Relaxed structures from a DFT study of an O vacancy holding one H in amorphous In-Ga-Zn oxide (In:Ga:Zn = 1:3:6)

They can include metastable forms and reference structures, such as a clean host or a free molecule. Learned potentials proposed many of the starting structures, and made any amorphous part.

A periodic cell (Ga21HIn7O83Zn42, charge +1), relaxed in r2SCAN:
154
Lattice="12.533 0 0 0 12.533 0 0 0 12.533" pbc="T T T"
Zn 12.163 8.694 0.042
Ga 5.628 9.893 0.118
Ga 12.455 5.563 0.166
Zn 8.068 0.516 0.256
Zn 10.621 2.557 0.298
O 1.732 5.3 0.296
Zn 9.774 10.351 0.364
In 8.251 4.439 0.532
Zn 2.752 11.065 0.623
O 6.234 4.89 0.807
O 3.835 7.583 0.897
O 8.183 9.467 0.933
O 11.634 10.452 0.893
O 11.515 4.219 0.994
O 8.71 2.412 1.088
O 12.051 7.091 1.204
O 11.558 1.218 1.39
Zn 4.95 1.045 1.55
Zn 2.738 6.176 1.61
O 1.874 9.649 1.591
O 2.975 0.157 1.786
O 6.83 0.372 1.789
O 5 10.246 1.804
O 8.897 5.52 2.224
Zn 10.444 6.593 2.198
Zn 5.473 4.159 2.408
Zn 0.247 10.331 2.445
O 4.7 2.487 2.739
Zn 8.133 8.813 2.703
In 3.468 8.939 2.695
Zn 8.079 1.557 2.757
Zn 12.224 4.012 2.763
O 4.08 5.43 2.915
Zn 6.077 11.457 2.881
Zn 0.319 7.336 3.048
O 9.962 8.278 3.058
Ga 11.425 0.789 3.155
O 0.293 12.112 3.24
O 9.65 0.15 3.269
O 2.143 7.053 3.333
Ga 2.097 12.426 3.4
O 11.68 5.809 3.624
O 1.413 4.074 3.684
O 7.504 10.411 3.804
Ga 8.15 5.763 3.898
O 7.356 7.469 3.916
O 12.518 9.082 3.928
O 6.554 4.867 3.991
Zn 5.414 6.51 4.024
O 11.535 2.493 4.05
Ga 2.633 5.354 4.104
O 4.63 8.31 4.242
O 2.633 10.791 4.221
O 5.078 0.13 4.26
Ga 4.142 1.797 4.326
Ga 8.982 11.427 4.404
O 7.967 2.353 4.466
O 2.373 1.28 4.601
Ga 10.782 8.806 4.565
Zn 9.785 2.655 4.821
H 11.374 0.011 5.234
Zn 1.305 9.727 5.25
Zn 0.676 3.295 5.265
Zn 6.567 3.369 5.325
O 9.372 5.188 5.313
In 6.471 8.966 5.268
Ga 11.192 5.774 5.385
O 10.014 10.24 5.402
O 4.688 2.985 5.621
Zn 3.851 11.385 5.588
Zn 6.369 12.482 5.671
O 3.234 5.524 5.808
O 11.109 7.538 5.89
Zn 3.683 7.476 6.018
O 8.267 12.119 5.954
O 5.538 10.672 6.125
O 5.632 7.179 6.237
O 12.036 4.52 6.406
O 2.313 8.632 6.471
Zn 1.959 1.263 6.73
Ga 11.799 12.037 6.664
O 9.634 2.698 6.81
O 0.15 10.387 6.784
O 1.916 3.273 6.858
Ga 3.693 3.921 6.906
O 7.138 4.503 6.887
O 7.745 9.286 6.926
O 3.471 0.15 6.986
Ga 8.954 4.433 7.049
O 6.369 1.133 7.239
Ga 9.129 10.615 7.249
O 0.145 1.024 7.327
Zn 11.615 8.708 7.301
Ga 6.106 5.933 7.428
In 8.421 0.887 7.62
Zn 11.365 2.402 7.669
O 10.31 12.056 7.792
Zn 0.805 4.564 7.942
Zn 6.345 10.52 7.888
Ga 4.709 0.989 8.041
Zn 1.614 9.383 8.029
O 4.582 5.159 8.129
O 10.008 9.236 8.279
Zn 8.324 8.233 8.446
O 4.105 2.653 8.459
O 7.884 11.487 8.604
O 9.441 5.199 8.679
O 7.013 6.749 8.87
O 0.032 8.417 8.965
O 5.099 9.608 8.962
O 12.08 3.489 9.095
O 1.617 5.865 9.11
O 2.337 10.63 9.231
O 9.322 1.647 9.293
Zn 3.471 6.007 9.527
Zn 5.167 3.711 9.619
O 4.777 12.437 9.605
O 7.075 3.855 9.846
Ga 7.974 5.454 9.827
Zn 10.997 9.475 9.943
Ga 4.024 10.719 9.877
Zn 10.395 0.137 9.959
Zn 5.899 8.264 10.044
Zn 10.754 4.553 10.077
Ga 0.55 7.028 10.073
O 7.815 9.043 10.146
Zn 0.999 11.25 10.284
O 11.678 11.24 10.431
Zn 0.235 2.428 10.508
Ga 8.267 2.558 10.455
Zn 7.96 10.989 10.492
O 4.198 7.385 10.59
O 4.279 4.745 11.028
O 11.884 5.877 10.956
Ga 5.622 0.376 11.184
O 7.153 1.368 11.241
O 11.363 1.394 11.233
O 9.468 3.674 11.358
O 1.114 8.127 11.449
O 1.742 2.513 11.542
O 8.181 6.062 11.545
O 10.384 8.754 11.632
Zn 2.69 4.066 11.721
O 3.894 10.191 11.712
O 6.407 11.287 11.705
Zn 2.95 8.373 11.831
O 9.281 11.891 11.758
In 8.384 8.083 11.91
O 1.443 12.048 11.992
O 6.215 8.198 12.135
O 4.429 1.171 12.255
In 5.17 6.33 12.285
Zn 2.516 1.097 12.496
In 11.93 12.321 12.474

A periodic cell (Ga21HIn7O83Zn42, charge +1), relaxed in HSE06:
154
Lattice="12.533 0 0 0 12.533 0 0 0 12.533" pbc="T T T"
Zn 12.147 8.678 0.04
Ga 5.602 9.888 0.103
Zn 8.051 0.523 0.24
Ga 12.448 5.561 0.171
Zn 10.611 2.555 0.314
O 1.719 5.292 0.306
Zn 9.789 10.346 0.328
In 8.244 4.449 0.525
Zn 2.758 11.074 0.639
O 6.233 4.902 0.781
O 3.836 7.576 0.884
O 8.226 9.43 0.929
O 11.645 10.456 0.887
O 11.522 4.212 0.998
O 8.697 2.425 1.075
O 12.047 7.082 1.21
O 11.543 1.2 1.395
Zn 4.953 1.056 1.557
Zn 2.731 6.183 1.605
O 1.897 9.657 1.613
O 2.977 0.166 1.795
O 6.831 0.366 1.786
O 5.004 10.236 1.796
O 8.888 5.519 2.216
Zn 10.448 6.576 2.215
Zn 5.471 4.176 2.393
Zn 0.256 10.336 2.448
Zn 8.083 1.556 2.746
O 4.719 2.497 2.745
Zn 8.152 8.815 2.71
In 3.486 8.925 2.679
Zn 12.221 4.001 2.774
O 4.08 5.438 2.904
Zn 6.09 11.446 2.875
Zn 0.314 7.333 3.062
O 9.959 8.243 3.097
Ga 11.43 0.785 3.16
O 0.303 12.122 3.234
O 9.656 0.157 3.294
O 2.14 7.043 3.326
Ga 2.104 12.431 3.408
O 11.684 5.8 3.636
O 1.418 4.076 3.685
O 7.518 10.411 3.805
Ga 8.151 5.773 3.894
O 7.347 7.472 3.916
O 12.515 9.084 3.927
O 6.56 4.876 3.975
Zn 5.416 6.511 4.023
O 11.53 2.482 4.052
Ga 2.64 5.351 4.092
O 4.628 8.312 4.232
O 2.625 10.809 4.24
O 5.093 0.135 4.258
Ga 4.157 1.798 4.323
Ga 8.987 11.427 4.416
O 7.968 2.36 4.452
O 2.395 1.281 4.601
Ga 10.789 8.804 4.577
Zn 9.784 2.609 4.843
H 11.372 12.515 5.229
Zn 0.679 3.327 5.274
Zn 6.574 3.388 5.308
O 9.363 5.219 5.324
In 6.473 8.959 5.263
Zn 1.307 9.729 5.253
Ga 11.184 5.778 5.391
O 10.013 10.235 5.404
O 4.701 2.978 5.623
Zn 3.862 11.402 5.587
Zn 6.374 12.481 5.678
O 3.25 5.518 5.788
O 11.13 7.538 5.893
Zn 3.674 7.475 6.006
O 8.274 12.122 5.958
O 5.546 10.663 6.105
O 5.628 7.187 6.234
O 12.036 4.531 6.408
O 2.31 8.631 6.477
Zn 1.964 1.269 6.723
Ga 11.796 12.03 6.672
O 9.624 2.701 6.822
O 0.147 10.384 6.789
O 1.925 3.283 6.862
Ga 3.703 3.919 6.898
O 7.137 4.517 6.876
O 7.749 9.282 6.913
O 3.475 0.154 6.996
Ga 8.946 4.435 7.043
Ga 9.133 10.61 7.247
O 0.141 1.024 7.307
O 6.375 1.102 7.265
Zn 11.613 8.704 7.311
Ga 6.103 5.939 7.421
In 8.419 0.861 7.639
Zn 11.357 2.392 7.681
O 10.306 12.054 7.789
Zn 6.347 10.507 7.867
Ga 4.709 0.993 8.047
Zn 0.8 4.557 7.954
Zn 1.608 9.389 8.03
O 4.579 5.166 8.117
O 10.007 9.237 8.278
O 4.12 2.66 8.45
Zn 8.323 8.236 8.438
O 7.888 11.469 8.598
O 9.43 5.199 8.673
O 7.012 6.745 8.861
O 0.033 8.411 8.972
O 5.109 9.63 8.975
O 12.071 3.483 9.103
O 1.611 5.866 9.12
O 2.333 10.628 9.241
O 9.304 1.637 9.301
Zn 3.47 6.008 9.52
Zn 5.158 3.727 9.622
O 4.758 12.45 9.617
O 7.07 3.861 9.839
Ga 7.969 5.455 9.822
Zn 11.008 9.484 9.936
Ga 4.019 10.73 9.875
Zn 10.369 0.136 10.012
Zn 5.897 8.265 10.036
Zn 10.744 4.56 10.073
Ga 0.545 7.025 10.08
O 7.813 9.029 10.145
Zn 1.007 11.269 10.296
Ga 8.253 2.565 10.45
O 11.684 11.248 10.445
Zn 0.231 2.416 10.512
Zn 7.927 10.974 10.487
O 4.202 7.385 10.584
O 4.268 4.758 11.03
O 11.886 5.872 10.962
Ga 5.612 0.378 11.186
O 7.14 1.371 11.227
O 11.365 1.39 11.258
O 9.447 3.682 11.352
O 1.76 2.51 11.511
O 8.189 6.069 11.534
O 1.11 8.117 11.454
O 10.383 8.748 11.615
Zn 2.676 4.077 11.724
O 3.881 10.192 11.707
O 6.384 11.285 11.702
O 9.255 11.882 11.74
Zn 2.949 8.37 11.818
In 8.383 8.08 11.901
O 1.451 12.059 12.004
O 6.212 8.203 12.132
O 4.436 1.175 12.263
In 5.168 6.34 12.274
Zn 2.526 1.109 12.495
In 11.954 12.325 12.488

A periodic cell (Ga21HIn7O83Zn42, charge +1), relaxed in r2SCAN:
154
Lattice="12.533 0 0 0 12.533 0 0 0 12.533" pbc="T T T"
Zn 12.184 8.67 0.016
Zn 10.832 2.569 0.148
Ga 12.345 5.516 0.209
Ga 5.654 9.825 0.158
Zn 8.145 0.617 0.37
O 1.613 5.124 0.383
Zn 9.83 10.384 0.357
Zn 2.659 11.107 0.508
In 8.285 4.463 0.567
O 6.241 4.942 0.789
O 11.725 10.459 0.823
O 3.78 7.517 0.895
O 8.263 9.449 0.933
O 11.452 4.176 1.094
O 11.319 1.015 1.211
O 8.408 2.473 1.226
O 11.97 7.08 1.199
Zn 4.76 0.941 1.527
Zn 2.692 6.097 1.58
O 1.883 9.685 1.584
O 6.693 0.284 1.712
O 3.076 12.514 1.809
O 5.135 10.056 1.894
O 8.826 5.62 2.252
Zn 10.378 6.673 2.251
Zn 5.454 4.228 2.365
Zn 0.251 10.371 2.437
Zn 7.261 1.893 2.7
In 3.465 8.911 2.658
Zn 8.085 8.851 2.717
O 5.097 2.405 2.781
Zn 12.076 4.014 2.945
Zn 6.052 11.437 2.906
Ga 11.439 0.803 2.997
O 3.975 5.329 2.957
Zn 0.257 7.376 3.037
O 9.923 8.355 3.134
O 2.068 7.001 3.276
O 0.307 12.156 3.27
Ga 2.151 12.364 3.379
O 11.625 5.863 3.647
O 9.787 0.257 3.652
O 11.395 2.425 3.936
O 1.278 3.996 3.878
Ga 8.094 5.852 3.936
O 7.253 7.534 3.927
O 12.532 9.132 3.929
O 7.501 10.434 3.855
O 6.513 4.905 4.016
Zn 5.317 6.494 4.043
Ga 2.47 5.331 4.103
O 5.053 0.104 4.329
Ga 4.242 1.808 4.324
O 4.525 8.273 4.298
O 2.63 10.798 4.32
O 2.464 1.358 4.361
O 7.647 2.143 4.532
Ga 8.947 11.432 4.472
Zn 9.554 2.124 4.626
Ga 10.802 8.883 4.604
Zn 1.064 2.539 5.138
In 6.403 8.976 5.325
Zn 1.322 9.709 5.294
Zn 6.529 3.436 5.387
O 9.28 5.382 5.366
Ga 11.139 5.812 5.407
O 10.117 10.36 5.454
Zn 6.371 -0.001 5.708
O 4.639 3.014 5.667
Zn 3.809 11.484 5.69
O 3.112 5.588 5.793
O 11.153 7.597 5.891
O 8.232 12.108 6.036
Zn 3.639 7.523 6.051
O 5.496 10.698 6.2
O 5.567 7.171 6.32
O 0.042 1.2 6.426
O 11.877 4.595 6.509
O 9.498 2.652 6.635
O 2.189 8.55 6.557
Ga 3.573 4.055 6.768
O 0.193 10.428 6.832
O 7.116 4.487 6.942
O 7.765 9.31 6.926
Ga 11.956 12.057 6.888
O 1.967 3.164 7.026
Ga 8.951 4.421 6.986
O 3.352 0.253 7.08
Zn 11.396 2.709 7.136
O 6.303 1.118 7.35
Ga 9.161 10.666 7.264
Zn 11.629 8.659 7.361
Ga 6.084 5.907 7.484
In 8.407 0.948 7.644
Zn 1.737 1.185 7.701
O 10.355 12.181 7.695
Zn 0.762 4.563 7.895
Zn 6.382 10.537 7.942
O 4.555 5.008 8.127
Ga 4.694 0.846 8.16
Zn 1.636 9.287 8.173
O 10.045 9.314 8.294
Zn 8.352 8.279 8.454
O 7.95 11.506 8.64
O 9.467 5.072 8.669
O 12.05 3.325 8.875
O 7.043 6.728 8.892
O 4.135 2.431 8.977
O 0.009 8.339 9.02
O 5.107 9.583 8.961
O 1.606 5.8 9.123
O 9.291 1.686 9.32
O 2.242 10.506 9.428
Zn 3.46 6.007 9.508
H 3.313 2.404 9.559
Zn 1.069 11.999 9.683
O 4.732 12.31 9.708
Zn 0.446 1.914 9.813
Zn 5.223 3.778 9.802
Ga 8.068 5.456 9.829
Zn 11.111 9.579 9.943
Ga 3.972 10.592 9.934
Zn 10.41 0.269 10.012
O 7.101 3.89 9.964
Zn 10.821 4.278 10.016
Ga 0.488 6.908 10.101
Zn 5.937 8.259 10.051
O 7.84 9.048 10.157
O 11.765 11.371 10.258
Ga 8.246 2.541 10.527
O 4.196 7.405 10.544
Zn 8.03 11.004 10.541
O 2.096 2.581 10.653
O 11.86 5.698 10.953
O 11.614 1.494 11.137
O 4.183 4.791 11.072
Ga 5.679 0.278 11.24
O 7.189 1.278 11.251
O 9.517 3.562 11.441
O 8.344 6.046 11.545
O 1.106 7.899 11.526
Zn 2.432 4.16 11.554
O 10.427 8.816 11.591
Zn 2.667 1.146 11.742
O 6.432 11.19 11.719
Zn 2.916 8.351 11.81
O 3.914 10.114 11.783
O 9.328 11.952 11.791
O 1.56 12.157 11.777
In 8.445 8.074 11.907
O 6.255 8.142 12.137
O 4.474 1.224 12.193
In 5.138 6.333 12.268
In 12.047 12.269 12.273

A periodic cell (Ga21HIn7O83Zn42, charge +1), relaxed in HSE06:
154
Lattice="12.533 0 0 0 12.533 0 0 0 12.533" pbc="T T T"
Zn 12.167 8.652 0.018
Ga 5.637 9.821 0.142
Zn 10.822 2.568 0.164
Ga 12.354 5.51 0.209
Zn 9.837 10.377 0.332
Zn 8.124 0.622 0.366
O 1.617 5.122 0.377
Zn 2.67 11.109 0.527
In 8.265 4.468 0.56
O 6.231 4.955 0.769
O 11.731 10.454 0.821
O 3.781 7.508 0.88
O 8.295 9.411 0.93
O 11.475 4.168 1.094
O 11.281 0.989 1.212
O 8.386 2.489 1.213
O 11.974 7.065 1.203
Zn 4.761 0.954 1.527
Zn 2.687 6.098 1.576
O 1.907 9.69 1.611
O 6.686 0.281 1.716
O 3.083 12.521 1.821
O 5.132 10.05 1.878
O 8.821 5.61 2.243
Zn 10.389 6.641 2.26
Zn 5.448 4.245 2.356
Zn 0.26 10.373 2.439
In 3.487 8.885 2.633
Zn 7.255 1.894 2.695
Zn 8.101 8.844 2.722
O 5.102 2.418 2.777
Zn 6.056 11.424 2.9
Ga 11.432 0.797 2.995
Zn 12.083 4.002 2.954
O 3.977 5.34 2.953
Zn 0.253 7.375 3.051
O 9.917 8.305 3.16
O 0.316 12.171 3.238
O 2.064 6.992 3.266
Ga 2.154 12.378 3.385
O 9.799 0.237 3.673
O 11.633 5.852 3.66
O 11.384 2.415 3.922
O 1.292 3.997 3.877
Ga 8.098 5.855 3.928
O 7.249 7.529 3.932
O 12.519 9.134 3.93
O 7.506 10.428 3.85
O 6.523 4.907 4.001
Ga 2.475 5.333 4.093
Zn 5.325 6.493 4.055
O 5.066 0.116 4.329
Ga 4.256 1.813 4.318
O 4.525 8.278 4.282
O 2.481 1.372 4.356
O 2.609 10.837 4.352
O 7.651 2.144 4.525
Ga 8.945 11.42 4.482
Zn 9.556 2.104 4.639
Ga 10.798 8.865 4.61
Zn 1.097 2.549 5.149
In 6.407 8.971 5.32
Zn 1.309 9.731 5.299
Zn 6.537 3.445 5.372
O 9.28 5.384 5.365
Ga 11.136 5.81 5.414
O 10.094 10.329 5.452
Zn 6.376 0.006 5.714
O 4.646 3.021 5.659
Zn 3.821 11.498 5.692
O 3.124 5.594 5.774
O 11.166 7.59 5.895
Zn 3.627 7.538 6.027
O 8.235 12.106 6.037
O 5.505 10.69 6.179
O 5.561 7.174 6.307
O 0.046 1.21 6.436
O 11.875 4.598 6.513
O 9.493 2.651 6.647
O 2.188 8.568 6.553
Ga 3.583 4.069 6.749
O 0.182 10.443 6.842
O 7.117 4.504 6.926
O 7.763 9.303 6.916
Ga 11.968 12.078 6.928
O 1.983 3.184 7.026
Ga 8.946 4.419 6.982
O 3.374 0.264 7.089
Zn 11.395 2.717 7.146
Ga 9.163 10.661 7.258
O 6.319 1.107 7.366
Zn 11.622 8.669 7.361
Ga 6.082 5.914 7.471
In 8.418 0.927 7.654
Zn 1.754 1.194 7.693
O 10.348 12.177 7.678
Zn 0.762 4.564 7.901
Zn 6.385 10.528 7.921
O 4.557 5.012 8.113
Ga 4.708 0.852 8.169
Zn 1.626 9.289 8.173
O 10.041 9.315 8.291
Zn 8.351 8.281 8.447
O 7.954 11.493 8.632
O 9.453 5.076 8.664
O 12.044 3.339 8.886
O 7.037 6.723 8.882
O 4.141 2.423 8.996
O 0.006 8.338 9.018
O 5.117 9.597 8.967
O 1.603 5.816 9.123
O 9.271 1.669 9.33
O 2.256 10.508 9.418
Zn 3.461 6.006 9.498
H 3.322 2.393 9.569
Zn 1.06 11.975 9.71
O 4.742 12.312 9.709
Zn 0.433 1.938 9.841
Zn 5.221 3.785 9.8
Ga 8.057 5.456 9.823
Zn 11.109 9.58 9.94
Ga 3.977 10.6 9.93
O 7.1 3.891 9.954
Zn 10.81 4.302 10.017
Zn 5.937 8.259 10.042
Zn 10.385 0.271 10.076
Ga 0.486 6.914 10.103
O 7.842 9.033 10.156
O 11.754 11.372 10.286
Ga 8.238 2.545 10.525
O 4.199 7.403 10.537
Zn 8.004 10.99 10.532
O 2.096 2.579 10.67
O 11.865 5.705 10.958
O 4.189 4.806 11.066
Ga 5.676 0.28 11.242
O 11.612 1.486 11.164
O 7.174 1.292 11.252
O 9.502 3.567 11.441
O 8.335 6.05 11.536
O 1.102 7.907 11.521
Zn 2.453 4.157 11.56
O 10.422 8.803 11.581
O 6.418 11.19 11.719
Zn 2.659 1.145 11.755
Zn 2.917 8.347 11.794
O 3.907 10.115 11.775
O 9.301 11.943 11.782
O 1.556 12.155 11.801
In 8.443 8.069 11.898
O 6.251 8.147 12.129
O 4.468 1.212 12.194
In 5.14 6.346 12.255
In 12.059 12.267 12.293

A periodic cell (Ga21HIn7O83Zn42, charge +1), relaxed in r2SCAN:
154
Lattice="12.533 0 0 0 12.533 0 0 0 12.533" pbc="T T T"
Zn 12.178 8.665 0.049
Zn 10.801 2.564 0.167
Ga 12.315 5.504 0.238
Ga 5.637 9.843 0.156
O 1.583 5.101 0.334
Zn 8.142 0.622 0.382
Zn 9.838 10.382 0.359
Zn 2.652 11.127 0.525
In 8.275 4.466 0.578
O 6.234 4.955 0.792
O 11.734 10.465 0.836
O 3.741 7.463 0.889
O 8.262 9.456 0.931
O 11.421 4.169 1.121
O 11.314 1.015 1.223
O 8.404 2.473 1.242
O 11.969 7.073 1.227
Zn 4.755 0.944 1.538
Zn 2.672 6.014 1.594
O 1.89 9.677 1.579
O 6.683 0.271 1.712
O 3.087 12.507 1.83
O 5.132 10.034 1.9
O 8.825 5.631 2.257
Zn 10.371 6.692 2.279
Zn 5.453 4.215 2.354
Zn 0.262 10.353 2.453
In 3.463 8.858 2.642
Zn 7.252 1.879 2.713
Zn 8.088 8.853 2.716
O 5.114 2.396 2.797
Zn 6.045 11.422 2.914
Ga 11.441 0.797 3.009
Zn 12.062 4.008 2.966
O 3.969 5.286 2.972
Zn 0.273 7.336 3.069
O 9.936 8.39 3.14
O 2.078 6.942 3.301
O 0.309 12.146 3.272
Ga 2.155 12.348 3.398
O 9.785 0.249 3.651
O 11.607 5.855 3.669
O 1.27 3.983 3.874
Ga 8.095 5.846 3.944
O 7.261 7.531 3.923
O 0.027 9.108 3.941
O 7.511 10.429 3.861
O 11.385 2.416 3.951
O 6.518 4.896 4.015
Zn 5.322 6.479 4.021
Ga 2.499 5.275 4.17
O 5.058 0.086 4.328
Ga 4.25 1.792 4.333
O 4.513 8.236 4.292
O 2.629 10.784 4.339
O 2.471 1.346 4.366
O 7.64 2.124 4.548
Ga 8.955 11.425 4.483
Zn 9.545 2.112 4.631
Ga 10.824 8.896 4.613
Zn 1.082 2.532 5.143
In 6.405 8.965 5.325
Zn 1.359 9.66 5.313
Zn 6.52 3.434 5.388
O 9.276 5.377 5.381
Ga 11.131 5.818 5.432
O 10.175 10.395 5.466
O 4.65 2.966 5.689
Zn 3.816 11.474 5.702
Zn 6.379 12.53 5.707
O 3.13 5.471 5.871
O 11.142 7.605 5.9
Zn 3.635 7.417 6.048
O 8.244 12.1 6.046
O 5.505 10.682 6.184
O 5.589 7.191 6.313
O 0.022 1.149 6.411
O 9.507 2.642 6.642
O 11.863 4.623 6.562
O 2.207 8.485 6.583
O 0.215 10.397 6.842
Ga 11.916 12.002 6.814
Ga 3.618 3.882 6.945
O 7.119 4.479 6.947
O 7.785 9.318 6.928
O 1.893 3.129 6.998
Ga 8.954 4.406 6.998
O 3.341 0.224 7.088
Zn 11.414 2.698 7.119
Ga 9.171 10.663 7.288
O 6.312 1.058 7.372
Zn 11.647 8.647 7.375
Ga 6.122 5.931 7.466
In 8.415 0.942 7.654
Zn 1.726 1.158 7.679
O 10.367 12.163 7.714
Zn 0.773 4.536 7.925
Zn 6.395 10.58 7.92
Ga 4.653 0.961 8.139
O 4.584 5.112 8.127
Zn 1.673 9.276 8.18
O 10.065 9.302 8.312
Zn 8.357 8.286 8.466
O 4.039 2.619 8.661
O 9.447 5.048 8.69
O 7.969 11.507 8.657
O 12.037 3.311 8.886
O 7.06 6.749 8.89
O 0.047 8.281 9.015
O 5.129 9.691 9.001
O 9.291 1.683 9.336
O 1.642 5.63 9.359
Zn 3.536 6.116 9.435
O 2.233 10.509 9.441
Zn 0.376 1.831 9.738
Zn 5.172 3.757 9.713
Zn 1.056 11.989 9.687
O 4.619 12.455 9.748
H 2.797 2.626 9.809
Ga 8.038 5.449 9.837
Ga 3.961 10.678 9.949
Zn 10.389 0.25 10.046
O 7.061 3.887 9.975
Zn 10.8 4.264 10.025
Zn 11.122 9.561 9.96
Ga 0.477 6.887 10.149
Zn 5.934 8.322 10.06
O 7.842 9.061 10.171
O 11.767 11.358 10.292
Ga 8.227 2.551 10.521
O 4.182 7.486 10.534
O 2.122 2.661 10.556
Zn 8.009 11.016 10.557
O 4.193 4.829 11.012
O 11.823 5.692 10.978
Ga 5.66 0.327 11.249
O 11.628 1.498 11.15
O 7.198 1.273 11.257
Zn 2.316 4.463 11.262
O 9.501 3.555 11.453
O 1.095 7.907 11.546
O 8.324 6.045 11.551
O 10.429 8.804 11.606
Zn 2.709 1.177 11.701
O 6.388 11.215 11.699
Zn 2.902 8.377 11.83
O 3.892 10.148 11.793
O 9.322 11.954 11.8
O 1.578 12.223 11.786
In 8.434 8.071 11.915
O 6.237 8.155 12.142
O 4.482 1.317 12.211
In 5.127 6.332 12.246
In 12.06 12.276 12.293

A periodic cell (Ga21HIn7O83Zn42, charge +1), relaxed in HSE06:
154
Lattice="12.533 0 0 0 12.533 0 0 0 12.533" pbc="T T T"
Zn 12.161 8.647 0.051
Ga 5.619 9.842 0.14
Zn 10.797 2.564 0.181
Ga 12.323 5.497 0.238
O 1.588 5.096 0.325
Zn 9.845 10.376 0.336
Zn 8.114 0.625 0.375
Zn 2.667 11.131 0.546
In 8.252 4.469 0.57
O 6.223 4.966 0.773
O 11.74 10.459 0.835
O 3.741 7.453 0.872
O 8.295 9.418 0.929
O 11.447 4.159 1.121
O 11.279 0.989 1.222
O 8.375 2.486 1.228
O 11.974 7.057 1.23
Zn 4.75 0.962 1.539
Zn 2.671 6.009 1.587
O 1.915 9.684 1.608
O 6.67 0.269 1.713
O 3.092 12.515 1.845
O 5.126 10.03 1.882
O 8.819 5.613 2.249
Zn 5.447 4.231 2.347
Zn 10.383 6.651 2.284
Zn 0.272 10.355 2.457
In 3.485 8.827 2.612
Zn 7.244 1.878 2.708
Zn 8.104 8.845 2.721
O 5.114 2.41 2.795
Zn 6.045 11.411 2.908
Ga 11.43 0.789 3.006
Zn 12.07 3.993 2.977
O 3.972 5.298 2.966
Zn 0.269 7.335 3.082
O 9.93 8.331 3.162
O 0.317 12.163 3.24
O 2.073 6.93 3.287
Ga 2.156 12.363 3.408
O 9.794 0.225 3.669
O 11.617 5.841 3.681
O 11.369 2.405 3.937
O 1.285 3.983 3.873
Ga 8.1 5.847 3.937
O 7.258 7.525 3.929
O 0.012 9.108 3.942
O 7.512 10.421 3.852
O 6.527 4.898 4.001
Zn 5.331 6.477 4.037
Ga 2.506 5.278 4.159
O 5.072 0.098 4.328
Ga 4.264 1.795 4.331
O 4.511 8.24 4.274
O 2.488 1.361 4.364
O 2.602 10.828 4.379
O 7.64 2.123 4.54
Ga 8.95 11.409 4.49
Zn 9.543 2.088 4.645
Ga 10.816 8.871 4.616
Zn 1.121 2.549 5.157
In 6.41 8.962 5.32
Zn 1.344 9.68 5.318
Zn 6.528 3.441 5.376
O 9.276 5.378 5.379
Ga 11.129 5.811 5.437
O 10.135 10.347 5.46
Zn 6.387 0.01 5.712
O 4.66 2.968 5.688
Zn 3.83 11.487 5.707
O 3.148 5.477 5.85
O 11.16 7.592 5.903
Zn 3.622 7.433 6.027
O 8.247 12.097 6.045
O 5.518 10.677 6.163
O 5.583 7.196 6.299
O 0.034 1.167 6.432
O 11.866 4.622 6.563
O 2.205 8.503 6.579
O 9.5 2.64 6.654
Ga 3.633 3.896 6.933
O 7.119 4.498 6.93
O 7.781 9.309 6.921
O 0.202 10.413 6.854
Ga 11.945 12.032 6.874
O 1.912 3.154 7.007
Ga 8.947 4.404 6.994
O 3.365 0.234 7.099
Zn 11.409 2.709 7.129
Ga 9.177 10.651 7.275
O 6.332 1.047 7.39
Zn 11.639 8.65 7.376
Ga 6.119 5.941 7.454
In 8.429 0.915 7.665
Zn 1.756 1.177 7.677
O 10.361 12.156 7.692
Zn 0.771 4.538 7.933
Zn 6.399 10.573 7.9
Ga 4.671 0.972 8.146
O 4.585 5.12 8.115
Zn 1.659 9.279 8.181
O 10.061 9.3 8.31
Zn 8.354 8.289 8.461
O 7.979 11.49 8.648
O 4.05 2.621 8.666
O 9.434 5.053 8.684
O 12.03 3.325 8.897
O 7.056 6.745 8.879
O 0.045 8.278 9.013
O 5.141 9.708 9.007
O 9.276 1.665 9.347
O 1.641 5.645 9.364
Zn 3.536 6.115 9.428
O 2.248 10.513 9.431
Zn 5.171 3.767 9.713
Zn 1.049 11.968 9.716
O 4.627 12.459 9.748
Zn 0.359 1.847 9.757
H 2.799 2.623 9.813
Ga 8.028 5.45 9.83
Ga 3.967 10.689 9.943
O 7.063 3.888 9.965
Zn 10.789 4.288 10.026
Zn 11.117 9.565 9.957
Zn 10.362 0.253 10.119
Zn 5.932 8.324 10.051
Ga 0.475 6.894 10.153
O 7.843 9.046 10.172
O 11.757 11.359 10.32
Ga 8.221 2.554 10.518
O 4.186 7.484 10.526
Zn 7.981 11.002 10.547
O 2.128 2.664 10.555
O 4.197 4.846 11.008
O 11.829 5.699 10.984
O 11.629 1.49 11.177
Ga 5.654 0.331 11.25
O 7.182 1.287 11.254
Zn 2.325 4.465 11.255
O 9.487 3.559 11.454
O 8.317 6.049 11.541
O 1.091 7.918 11.541
O 10.425 8.793 11.595
Zn 2.697 1.189 11.711
O 6.373 11.218 11.7
Zn 2.904 8.375 11.811
O 3.885 10.151 11.784
O 9.291 11.942 11.793
O 1.578 12.227 11.812
In 8.433 8.066 11.906
O 6.232 8.16 12.136
O 4.473 1.308 12.211
In 5.128 6.344 12.234
In 12.078 12.274 12.314
